Relaxed crystal structures

Ti6Fe7Al17 (Fm-3m), relaxed in r2SCAN:
{"group": "Fm-3m", "cell": {"a": 11.927}, "sites": [["Ti", "24e", 0.2822, 0, 0], ["Fe", "4a", 0, 0, 0], ["Fe", "24d", 0, 0.25, 0.25], ["Al", "32f", 0.1202, 0.1202, 0.1202], ["Al", "32f", 0.3437, 0.3437, 0.3437], ["Al", "4b", 0.5, 0.5, 0.5]]}

ThFe3Al2 (Cmmm), relaxed in r2SCAN:
{"group": "Cmmm", "cell": {"a": 5.409, "b": 8.862, "c": 4.148}, "sites": [["Th", "2a", 0, 0, 0], ["Fe", "2c", 0.5, 0, 0.5], ["Fe", "4i", 0, 0.3425, 0], ["Al", "4f", 0.25, 0.25, 0.5]]}

Lu2FeAl3 (R-3m), relaxed in r2SCAN:
{"group": "R-3m", "cell": {"a": 5.432, "c": 12.876}, "sites": [["Lu", "6c", 0, 0, 0.3739], ["Fe", "3a", 0, 0, 0], ["Al", "9d", 0.5, 0, 0.5]]}

LuFeAl (Amm2), relaxed in r2SCAN:
{"group": "Amm2", "cell": {"a": 8.589, "b": 5.322, "c": 9.118}, "sites": [["Lu", "4c", 0.1765, 0, 0], ["Lu", "4c", 0.3031, 0, 0.3357], ["Fe", "2a", 0, 0, 0.4959], ["Fe", "2b", 0.5, 0, 0.8326], ["Fe", "4d", 0, 0.2341, 0.2589], ["Al", "4c", 0.2384, 0, 0.6733], ["Al", "4e", 0.5, 0.2455, 0.0798]]}
